Relaxed point defects in MgB7 (Imma)

Each is one defect in a periodic cell, named by the atoms that it adds and removes. Nearby atoms may have rearranged, and its site needn't be the most stable one. Unless it was free, the lattice is the bulk crystal's, which may come from another functional.

One interstitial Fe atom (B112FeMg16, charge +3, atomic moments summing to 4.2 μB), loosely relaxed in r2SCAN:
129
Lattice="-5.9571 0 -8.0997 -5.9571 0 8.0997 0 10.4362 0" pbc="T T T"
B -5.962 6.955 -7.897
B -5.995 8.698 -7.899
B -6.889 5.884 -6.78
B -5.031 5.866 -6.777
B -6.924 9.777 -6.78
B -5.106 9.78 -6.773
B -5.988 0.883 -6.674
B -5.967 4.353 -6.677
Mg -4.499 2.644 -6.04
B -3.951 9.768 -5.334
Mg -6.076 7.777 -5.138
B -5.969 1.472 -4.985
B -5.97 3.763 -4.981
B -7.471 0.813 -4.409
B -4.459 0.836 -4.398
B -7.471 4.41 -4.416
B -4.457 4.396 -4.397
B -8.937 1.743 -3.843
B -2.98 1.749 -3.829
B -8.937 3.489 -3.85
B -2.98 3.478 -3.836
B -7.463 6.032 -3.695
B -4.45 6.026 -3.68
B -7.465 9.621 -3.68
B -4.455 9.618 -3.673
B -5.952 6.683 -3.115
B -5.955 8.956 -3.119
Mg -5.926 2.643 -2.956
B -9.871 0.673 -2.721
B -8.003 0.673 -2.721
B -3.903 0.674 -2.725
B -2.057 0.674 -2.725
B -3.909 4.55 -2.719
B -2.052 4.55 -2.719
B -9.869 4.564 -2.738
B -8.005 4.564 -2.738
B -8.937 6.083 -2.646
B -2.98 6.073 -2.617
B -8.937 9.587 -2.621
B -2.98 9.571 -2.622
Mg -7.439 7.807 -2.064
Mg -4.462 7.812 -2.027
Mg -1.498 7.812 -2.028
B -5.93 9.577 -1.45
B -6.849 0.691 -1.353
B -5.953 6.082 -1.427
B -5.01 0.677 -1.328
B -6.883 4.553 -1.33
B -5.026 4.556 -1.32
Mg -8.937 2.748 -1.23
Mg -2.98 2.647 -1.082
B -8.937 6.659 -0.973
B -2.98 6.686 -0.937
B -8.937 8.915 -0.909
B -2.98 8.962 -0.944
B -10.458 6.024 -0.373
B -7.416 6.024 -0.372
B -4.488 6.034 -0.363
B -1.472 6.034 -0.363
B -10.519 9.626 -0.404
B -7.355 9.627 -0.404
B -4.472 9.624 -0.368
B -1.488 9.624 -0.368
B -5.923 1.759 -0.218
B -5.946 3.488 -0.207
B -5.956 6.955 0.203
B -5.922 8.698 0.201
B -10.518 0.865 0.328
B -7.357 0.866 0.328
B -4.468 0.828 0.358
B -1.492 0.828 0.358
B -10.462 4.387 0.352
B -7.413 4.387 0.352
B -4.485 4.407 0.365
B -1.475 4.407 0.365
B -8.937 1.55 0.911
B -2.98 1.487 0.938
B -8.937 3.746 0.928
B -2.98 3.754 0.941
Fe -8.937 9.972 0.894
Mg -8.937 7.297 1.135
Mg -2.979 7.803 1.081
B -6.886 5.866 1.323
B -5.028 5.884 1.319
B -6.811 9.78 1.327
B -4.994 9.777 1.32
B -5.929 0.883 1.426
B -5.95 4.353 1.423
Mg -4.454 2.621 2.043
Mg -1.506 2.621 2.043
Mg -7.418 2.644 2.06
B -2.98 0.864 2.631
B -2.98 4.366 2.617
B -8.937 0.885 2.666
B -8.937 4.336 2.65
B -3.909 5.888 2.725
B -2.052 5.888 2.724
B -3.902 9.771 2.737
B -2.058 9.771 2.737
B -9.875 5.85 2.75
B -7.999 5.849 2.75
B -7.967 9.768 2.766
Mg -5.84 7.777 2.961
B -5.949 1.471 3.115
B -5.948 3.763 3.119
B -7.459 0.836 3.702
B -4.446 0.813 3.691
B -7.461 4.395 3.703
B -4.446 4.41 3.684
B -2.98 6.958 3.845
B -8.937 6.941 3.853
B -8.937 8.687 3.872
B -2.98 8.698 3.859
B -7.467 6.026 4.419
B -4.454 6.032 4.405
B -7.463 9.618 4.427
B -4.452 9.622 4.42
B -5.965 6.683 4.985
B -5.962 8.956 4.981
Mg -5.99 2.643 5.143
Mg -4.478 7.807 6.035
B -5.987 9.577 6.649
B -5.068 0.691 6.746
B -5.964 6.081 6.673
B -6.907 0.677 6.771
B -6.891 4.555 6.779
B -5.034 4.553 6.769
B -5.995 1.759 7.881
B -5.971 3.487 7.893

One interstitial Fe atom (B224FeMg32, charge -1, atomic moments summing to 1 μB), relaxed in r2SCAN:
257
Lattice="0 -10.4362 8.0997 0 10.4362 8.0997 -11.9142 0 8.0997" pbc="T T T"
B -0.881 -0.703 1.351
B -1.998 -0.701 2.752
Mg -0.075 -2.522 2.963
B -4.451 0.828 3.711
B -1.506 0.828 3.711
B -2.978 -1.732 3.908
B -2.978 1.747 4.267
B -4.45 -0.809 4.426
B -1.507 -0.809 4.426
B -0.003 -3.732 4.986
B 0.001 -1.467 5.006
Mg -0.022 2.581 5.129
B -3.908 0.681 5.392
B -2.048 0.681 5.392
B -2.051 4.554 5.365
B -2.978 -4.362 5.486
B -2.979 -0.843 5.504
Mg -4.456 -2.599 6.07
Mg -1.501 -2.599 6.071
B -0.001 -4.347 6.675
B -5.956 -0.862 6.685
B -0.002 -0.862 6.685
B -0.924 -5.878 6.782
B -6.881 0.667 6.783
B -5.03 0.665 6.789
B -0.927 0.665 6.789
B -0.927 4.547 6.77
Mg -2.98 2.594 6.998
B -2.978 -3.74 7.171
B -2.979 -1.469 7.182
B -4.489 -4.398 7.741
B -1.469 -4.398 7.74
B -10.43 -0.804 7.727
B -7.424 -0.812 7.743
B -1.468 6.026 7.72
B -4.486 -0.814 7.752
B -1.47 -0.814 7.752
B -5.955 1.735 7.908
B -0.002 1.735 7.907
B -5.96 3.48 7.898
B -5.96 -3.479 8.304
B -5.957 -1.732 8.308
B -0.001 -1.732 8.308
B -1.458 -9.584 8.446
B -4.49 -6.027 8.465
B -1.466 -6.028 8.464
B -10.429 0.826 8.45
B -7.424 0.82 8.467
B -4.486 0.814 8.47
B -1.472 0.814 8.471
B -4.488 4.396 8.456
B -1.469 4.397 8.456
B -2.978 -8.889 9.035
B -2.98 -6.666 9.04
B -8.928 1.48 9.038
B -2.978 1.478 9.043
B -8.934 3.745 9.038
B -2.979 3.739 9.035
Mg -8.974 -2.595 9.192
Mg -2.978 -2.601 9.195
Mg -2.982 7.434 9.195
B -5.033 -4.55 9.424
B -0.925 -4.551 9.423
B -6.888 -4.548 9.425
B -10.973 -0.66 9.416
B -6.887 -0.661 9.428
B -5.034 -0.664 9.432
B -0.923 -0.663 9.432
B -6.883 5.885 9.421
B -5.03 5.879 9.419
B -0.927 5.878 9.418
B -5.962 -6.076 9.529
B -11.894 0.875 9.51
B -5.956 0.864 9.533
B 0 0.865 9.533
B -5.956 4.354 9.525
B -0.002 4.354 9.525
Mg -4.478 -7.812 10.149
Mg -1.479 -7.812 10.149
Mg -10.425 2.609 10.122
Mg -7.446 2.612 10.128
Mg -4.469 2.606 10.126
Mg -1.488 2.606 10.127
B -2.978 -9.562 10.741
B -2.979 -6.075 10.725
B -8.935 0.867 10.724
B -2.978 0.861 10.726
B -2.979 4.341 10.733
B -8.932 4.359 10.724
B -9.869 -4.55 10.826
B -3.907 -4.551 10.825
B -2.051 -4.551 10.824
B -8.016 -4.549 10.826
B -9.862 -0.657 10.824
B -8.012 -0.66 10.829
B -3.907 -0.665 10.832
B -2.05 -0.665 10.832
B -8.002 5.886 10.827
B -3.911 5.862 10.846
B -2.047 5.862 10.846
B -3.959 9.734 10.852
Mg -5.969 -2.6 11.056
Mg -5.881 7.914 11.063
B -5.964 -8.963 11.212
B -5.968 -6.681 11.217
B -11.906 1.474 11.212
B -5.956 1.478 11.217
B 0 1.479 11.218
B -5.956 3.739 11.217
B -0.002 3.739 11.217
B -11.905 3.755 11.217
B -10.411 -6.028 11.789
B -7.471 -6.028 11.788
B -4.452 -6.03 11.787
B -1.504 -6.03 11.787
B -10.406 0.822 11.788
B -7.466 0.818 11.788
B -4.447 0.815 11.788
B -1.51 0.815 11.788
B -10.4 4.409 11.789
B -7.461 4.408 11.789
B -4.449 4.396 11.797
B -1.508 4.395 11.797
B -8.943 -3.479 11.949
B -2.979 -3.481 11.946
B -8.94 -1.73 11.949
B -8.929 6.958 11.949
B -2.978 -1.734 11.955
B -2.979 6.951 11.975
B -2.978 -6.951 12.349
B -8.94 -6.949 12.35
B -8.936 1.739 12.348
B -2.979 1.731 12.354
B -8.932 3.487 12.35
B -2.979 3.476 12.36
B -10.413 -4.396 12.511
B -7.472 -4.399 12.509
B -4.451 -4.402 12.506
B -1.506 -4.403 12.505
B -10.41 -0.809 12.511
B -7.468 -0.811 12.509
B -4.449 -0.812 12.513
B -1.507 -0.812 12.513
B -10.399 6.037 12.51
B -7.458 6.041 12.511
B -4.451 6.03 12.521
B -1.506 6.03 12.521
B -5.963 -3.746 13.08
B -5.965 -1.47 13.08
B -5.953 6.703 13.086
B -5.959 8.97 13.105
Mg -5.935 -7.856 13.229
Mg -5.965 2.587 13.253
B -8.007 -9.769 13.473
B -9.867 -5.877 13.472
B -8.014 -5.88 13.471
B -3.905 -5.883 13.465
B -9.864 0.668 13.473
B -8.013 0.669 13.468
B -3.91 0.664 13.477
B -2.047 0.665 13.477
B -2.05 4.55 13.48
B -9.858 4.556 13.472
B -8.005 4.559 13.473
B -3.907 4.55 13.481
B -8.938 -4.351 13.576
B -2.978 -4.361 13.562
B -8.94 -0.859 13.572
B -2.979 -0.86 13.588
B -8.932 6.085 13.576
B -8.932 9.577 13.572
Mg -10.425 -2.606 14.175
Mg -7.444 -2.603 14.184
Mg -4.478 -2.612 14.152
Mg -1.479 -2.612 14.152
Mg -10.427 7.833 14.184
Mg -7.446 7.83 14.176
B -5.961 -4.359 14.768
B -5.963 -0.857 14.765
B -11.91 6.077 14.768
B -5.956 6.089 14.776
B -10.987 -5.876 14.878
B -6.886 -5.888 14.873
B -5.03 -5.889 14.871
B -10.99 0.666 14.883
B -6.897 0.685 14.865
B -5.052 0.688 14.858
B -0.904 0.69 14.857
B -10.985 4.549 14.873
B -6.883 4.56 14.878
B -5.033 4.558 14.882
Mg -8.959 -7.837 15.112
Mg -8.91 2.599 15.112
Mg -2.977 2.648 15.083
B -2.978 -3.754 15.214
B -8.936 -3.74 15.264
B -8.945 -1.468 15.259
B -2.979 -1.54 15.268
B -8.934 6.697 15.265
B -8.927 8.967 15.259
B -10.443 -4.398 15.84
B -7.43 -4.408 15.835
B -4.49 -4.411 15.82
B -10.447 -0.812 15.842
B -7.441 -0.803 15.828
B -4.517 -0.835 15.812
B -1.441 -0.833 15.812
B -10.442 6.028 15.836
B -7.429 6.038 15.839
B -11.895 -8.686 15.997
B -11.908 -6.946 16.003
B -5.974 1.749 15.998
B -11.911 3.481 15.998
B -5.963 3.49 16.003
B -11.912 -3.479 16.403
B -5.966 -3.482 16.389
B -5.997 -1.735 16.375
B -11.905 6.954 16.388
B -11.874 8.702 16.375
B -4.497 0.848 16.547
B -10.44 -6.027 16.564
B -7.427 -6.034 16.561
B -10.447 0.819 16.567
B -7.442 0.826 16.551
B -10.444 4.402 16.561
B -7.431 4.41 16.563
Fe -2.977 -0.519 17.15
B -8.942 1.482 17.137
B -8.938 3.742 17.136
Mg -8.896 -2.595 17.291
B -10.984 -4.548 17.524
B -10.984 -0.661 17.528
B -6.899 -0.661 17.516
B -10.989 5.885 17.521
B -11.909 -6.076 17.628
B -5.076 -0.705 17.551
B -5.975 0.875 17.61
Mg -10.426 2.612 18.227
Mg -7.446 2.608 18.222
B -8.935 0.868 18.823
B -8.94 4.359 18.823
B -9.855 -4.549 18.927
B -9.86 -0.659 18.928
B -8.01 -0.657 18.923
Mg -11.902 -2.6 19.155
B -10.405 0.819 19.887
B -7.466 0.822 19.888
B -8.932 -1.73 20.049
B -8.935 1.739 20.448
B -10.402 -0.81 20.608
B -7.461 -0.81 20.61
B -11.907 -3.746 21.18
B -11.908 -1.469 21.179
Mg -11.906 2.587 21.353
B -9.858 0.669 21.567
B -11.909 -0.857 22.864
B -10.973 0.685 22.964
